Relaxed surfaces of LiNaSiB3 (P63mc)

Miller indices refer to the conventional cell with roughly a = 4.9 Å, c = 16.5 Å. A slab's termination, or an adsorbate's site, needn't be the most stable one. Unless it was free, the lattice is the bulk crystal's, which may come from another functional.

A (20-21) slab (60 B, 20 Li, 20 Na and 20 Si atoms), relaxed in r2SCAN with the first 51 atoms held:
120
Lattice="4.8417 0 0 2.4208 33.1285 0 0 0 26.5897" pbc="T T F"
Na 4.842 20.873 11.036
B 3.975 24.874 11.042
B 5.708 24.874 11.042
Na 4.842 2.465 11.506
Si 2.421 14.007 11.569
B 3.287 33.073 11.688
B 6.396 33.073 11.688
Li 2.421 16.607 11.901
B 3.975 23.301 11.851
B 5.709 23.301 11.851
Na 4.842 27.267 11.852
Li 4.842 6.596 12.033
B 2.421 31.564 12.001
B 4.842 16.434 12.279
B 2.421 6.661 12.441
Si 4.842 9.188 12.363
Li 4.842 31.398 12.379
B 4.842 24.684 12.531
B 3.975 14.924 12.591
B 5.709 14.924 12.591
Si 2.421 22.156 12.609
Si 2.421 0.862 12.71
Na 4.842 12.37 12.769
Li 2.421 24.756 12.941
Na 2.421 4.044 13.116
B 1.554 8.044 13.122
B 3.287 8.044 13.122
Na 4.842 18.764 13.585
Si 2.421 30.306 13.649
B 3.975 16.244 13.768
B 5.708 16.244 13.768
B 1.554 6.471 13.93
B 3.288 6.471 13.93
Na 2.421 10.438 13.932
Li 2.421 32.906 13.981
B 4.842 14.734 14.08
Li 4.842 22.895 14.112
Si 4.842 25.487 14.443
B 4.842 32.733 14.359
Li 2.421 14.569 14.459
B 2.421 22.96 14.52
B 2.421 7.854 14.611
Si 4.842 5.327 14.689
B 3.975 31.223 14.67
B 5.709 31.223 14.67
Si 2.421 17.161 14.79
Na 4.842 28.669 14.849
Li 4.842 7.927 15.02
Na 2.421 20.343 15.196
B 3.287 24.343 15.202
B 6.396 24.343 15.202
Na 2.421 12.641 7.421
Li 4.842 16.944 7.673
Si 4.842 14.202 7.814
Li 2.421 7.095 7.89
B 2.421 16.844 8.056
B 4.842 7.193 8.254
Si 2.421 9.768 8.387
B 1.548 15.346 8.381
B 3.294 15.346 8.381
Na 4.842 4.632 8.665
B 0.877 8.571 8.902
B 3.964 8.571 8.902
Na 2.421 19.231 8.999
Na 4.842 11.196 9.547
B 1.562 16.71 9.566
B 3.28 16.71 9.566
Na 2.421 29.007 9.708
B 0.857 7.004 9.769
B 3.984 7.004 9.769
Si 4.842 30.66 9.816
Li 2.421 0.303 9.862
B 2.421 15.163 9.872
Li 2.421 23.412 10.007
B 4.842 0.147 10.197
B 4.842 8.441 10.412
Li 4.842 15.05 10.357
B 4.842 23.496 10.36
Si 2.421 5.9 10.527
Si 2.421 26.079 10.543
B 3.294 31.755 10.482
B 6.389 31.755 10.482
Si 4.842 17.615 10.56
Li 2.421 8.467 10.873
Si 4.842 13.482 15.707
Na 2.421 2.077 15.927
B 3.966 32.534 15.887
B 5.717 32.534 15.887
Li 4.842 16.028 16.004
B 3.302 22.742 16.025
B 6.381 22.742 16.025
Li 2.421 6.026 16.126
B 4.842 31.031 16.161
Si 4.842 21.479 16.392
Na 2.421 26.649 16.358
B 2.421 15.905 16.49
Li 2.421 30.844 16.468
B 4.842 6.012 16.622
Si 2.421 8.559 16.577
Si 4.842 0.428 16.683
B 1.567 14.331 16.727
B 3.275 14.331 16.727
B 2.421 24.107 16.695
Na 2.421 11.77 17
Li 4.842 24.126 17.093
B 0.858 7.43 17.309
B 3.983 7.43 17.309
B 1.544 15.609 17.984
B 3.297 15.609 17.984
Na 2.421 18.347 17.981
B 0.874 5.81 18.109
B 3.967 5.81 18.109
B 2.421 14.093 18.229
Na 4.842 2.938 18.365
Si 2.421 4.56 18.38
Na 4.842 9.712 18.552
Li 4.842 13.951 18.571
Si 4.842 16.71 18.65
B 4.842 7.174 18.805
Li 2.421 7.176 19.196

A (20-21) slab (60 B, 20 Li, 20 Na and 20 Si atoms), relaxed in r2SCAN with the first 49 atoms held:
120
Lattice="4.8417 0 0 2.4208 33.1285 0 0 0 26.765" pbc="T T F"
Na 4.842 2.465 11.506
Si 2.421 14.007 11.569
B 3.287 33.073 11.688
B 6.396 33.073 11.688
Li 2.421 16.607 11.901
B 3.975 23.301 11.851
B 5.709 23.301 11.851
Na 4.842 27.267 11.852
Li 4.842 6.596 12.033
B 2.421 31.564 12.001
B 4.842 16.434 12.279
B 2.421 6.661 12.441
Si 4.842 9.188 12.363
Li 4.842 31.398 12.379
B 4.842 24.684 12.531
B 3.975 14.924 12.591
B 5.709 14.924 12.591
Si 2.421 22.156 12.609
Si 2.421 0.862 12.71
Na 4.842 12.37 12.769
Li 2.421 24.756 12.941
Na 2.421 4.044 13.116
B 1.554 8.044 13.122
B 3.287 8.044 13.122
Na 4.842 18.764 13.585
Si 2.421 30.306 13.649
B 3.975 16.244 13.768
B 5.708 16.244 13.768
B 1.554 6.471 13.93
B 3.288 6.471 13.93
Na 2.421 10.438 13.932
Li 2.421 32.906 13.981
B 4.842 14.734 14.08
Li 4.842 22.895 14.112
Si 4.842 25.487 14.443
B 4.842 32.733 14.359
Li 2.421 14.569 14.459
B 2.421 22.96 14.52
B 2.421 7.854 14.611
Si 4.842 5.327 14.689
B 3.975 31.223 14.67
B 5.709 31.223 14.67
Si 2.421 17.161 14.79
Na 4.842 28.669 14.849
Li 4.842 7.927 15.02
Na 2.421 20.343 15.196
B 3.287 24.343 15.202
B 6.396 24.343 15.202
Na 2.421 1.934 15.665
Na 2.421 12.672 7.337
Li 4.842 16.949 7.68
Si 4.842 14.213 7.787
Li 2.421 7.184 8.058
B 2.421 16.843 8.056
Si 2.421 9.88 8.384
B 1.547 15.346 8.381
B 3.294 15.346 8.381
B 4.842 7.358 8.466
B 0.917 8.683 8.941
B 3.924 8.683 8.941
Na 2.421 19.224 8.999
Na 4.842 11.284 9.602
B 1.562 16.705 9.566
B 3.28 16.705 9.566
Na 2.421 28.98 9.663
Li 2.421 0.241 9.843
B 0.889 6.958 9.804
B 3.953 6.958 9.804
Si 4.842 30.616 9.833
B 2.421 15.16 9.871
Li 2.421 23.398 10.005
B 4.842 0.089 10.2
Li 4.842 15.053 10.346
B 4.842 8.385 10.371
B 4.842 23.49 10.358
Si 2.421 26.073 10.499
B 3.301 31.721 10.495
B 6.382 31.721 10.495
Si 2.421 5.866 10.567
Si 4.842 17.615 10.56
Li 2.421 8.511 10.884
Na 4.842 20.891 10.986
B 3.962 24.87 11.003
B 5.722 24.87 11.003
Si 4.842 13.499 15.728
B 3.964 32.528 15.887
B 5.719 32.528 15.887
Li 4.842 16.065 16.028
B 3.294 22.745 16.027
B 6.389 22.745 16.027
Li 2.421 6.047 16.139
B 4.842 31.025 16.159
Na 2.421 26.648 16.321
B 2.421 15.887 16.454
Li 2.421 30.856 16.481
B 4.842 6.03 16.627
Si 2.421 8.583 16.567
Si 4.842 21.546 16.613
Si 4.842 0.441 16.661
B 2.421 24.102 16.697
B 1.556 14.376 16.755
B 3.285 14.376 16.755
Na 2.421 11.83 17.018
Li 4.842 24.169 17.078
B 0.856 7.462 17.302
B 3.986 7.462 17.302
Na 2.421 18.239 17.541
B 1.548 15.701 17.969
B 3.294 15.701 17.969
B 0.875 5.86 18.122
B 3.967 5.86 18.122
Na 4.842 3.008 18.197
B 2.421 14.186 18.257
Si 2.421 4.619 18.431
Na 4.842 9.753 18.536
Si 4.842 16.826 18.643
Li 4.842 14.074 18.656
B 4.842 7.23 18.807
Na 4.842 19.93 19.049
Li 2.421 7.253 19.193

A (11-20) slab (60 B, 20 Li, 20 Na and 20 Si atoms), relaxed in r2SCAN:
120
Lattice="8.386 0 0 0 16.431 0 0 0 26.2371" pbc="T T F"
Na 1.807 4.543 6.949
Na 6.579 12.759 6.949
B 0.671 7.16 7.449
B 7.715 15.375 7.449
B 6.668 0.275 7.733
B 1.718 8.491 7.733
B 8.306 0.449 7.932
B 0.08 8.665 7.932
B 2.231 6.92 7.976
B 6.155 15.136 7.976
Li 4.521 0.604 8.282
Si 1.379 1.766 8.315
Li 6.791 7.242 8.336
Li 3.865 8.82 8.282
Si 7.007 9.981 8.315
Li 1.595 15.458 8.336
Si 3.809 6.059 8.782
Si 4.577 14.275 8.782
B 6.837 0.969 9.181
Na 7.724 3.799 9.182
B 0.901 7.561 9.16
B 1.549 9.184 9.181
Na 0.662 12.014 9.182
B 7.485 15.776 9.16
B 2.499 0.776 9.727
B 5.887 8.991 9.727
B 4.848 7.511 9.822
B 3.538 15.727 9.822
Na 2.903 3.389 10.269
Na 5.483 11.604 10.269
B 4.022 0.833 10.607
B 4.364 9.048 10.607
Li 0.248 0.917 10.73
Si 5.845 1.896 10.731
Si 8.216 6.561 10.672
B 6.38 7.584 10.674
Li 8.138 9.133 10.73
Si 2.541 10.112 10.731
Si 0.17 14.776 10.672
B 2.006 15.799 10.674
Li 2.581 7.46 10.764
Li 5.805 15.675 10.764
Na 5.438 5.024 11.006
Na 2.948 13.24 11.006
B 2.533 0.863 11.502
B 5.853 9.078 11.502
B 4.885 7.607 11.551
B 3.501 15.823 11.551
B 6.721 0.805 12.253
B 0.676 7.546 12.261
B 1.665 9.02 12.253
B 7.71 15.762 12.261
B 8.222 0.794 13.119
Li 4.402 1.011 13.119
Si 1.625 1.865 13.119
Na 7.268 3.266 13.119
Na 1.508 5.014 13.119
Si 4.015 6.611 13.119
Li 6.765 7.497 13.119
B 2.184 7.581 13.119
B 0.164 9.01 13.119
Li 3.984 9.227 13.119
Si 6.761 10.08 13.119
Na 1.118 11.481 13.119
Na 6.878 13.23 13.119
Si 4.371 14.827 13.119
Li 1.621 15.713 13.119
B 6.202 15.796 13.119
B 6.721 0.805 13.984
B 0.676 7.546 13.976
B 1.665 9.02 13.984
B 7.71 15.762 13.976
B 2.533 0.863 14.735
B 4.885 7.607 14.686
B 5.853 9.078 14.735
B 3.501 15.823 14.686
Na 5.438 5.024 15.231
Na 2.948 13.24 15.231
Li 0.248 0.917 15.508
Si 5.845 1.896 15.506
Li 2.581 7.46 15.473
Li 8.138 9.133 15.508
Si 2.541 10.112 15.506
Li 5.805 15.675 15.473
B 4.022 0.833 15.63
Si 8.216 6.561 15.566
B 6.38 7.584 15.563
B 4.364 9.048 15.63
Si 0.17 14.776 15.566
B 2.006 15.799 15.563
Na 2.903 3.389 15.968
Na 5.483 11.604 15.968
B 4.848 7.511 16.416
B 3.538 15.727 16.416
B 2.499 0.776 16.511
B 5.887 8.991 16.511
B 6.837 0.969 17.057
Na 7.724 3.799 17.055
B 0.901 7.561 17.077
B 1.549 9.184 17.057
Na 0.662 12.014 17.055
B 7.485 15.776 17.077
Si 3.809 6.059 17.455
Si 4.577 14.275 17.455
Si 1.379 1.766 17.922
Li 6.791 7.242 17.901
Si 7.007 9.981 17.922
Li 1.595 15.458 17.901
Li 4.521 0.604 17.956
Li 3.865 8.82 17.956
B 8.306 0.449 18.305
B 2.231 6.92 18.261
B 0.08 8.665 18.305
B 6.155 15.136 18.261
B 6.668 0.275 18.504
B 1.718 8.491 18.504
B 0.671 7.16 18.788
B 7.715 15.375 18.788
Na 1.807 4.543 19.289
Na 6.579 12.759 19.289
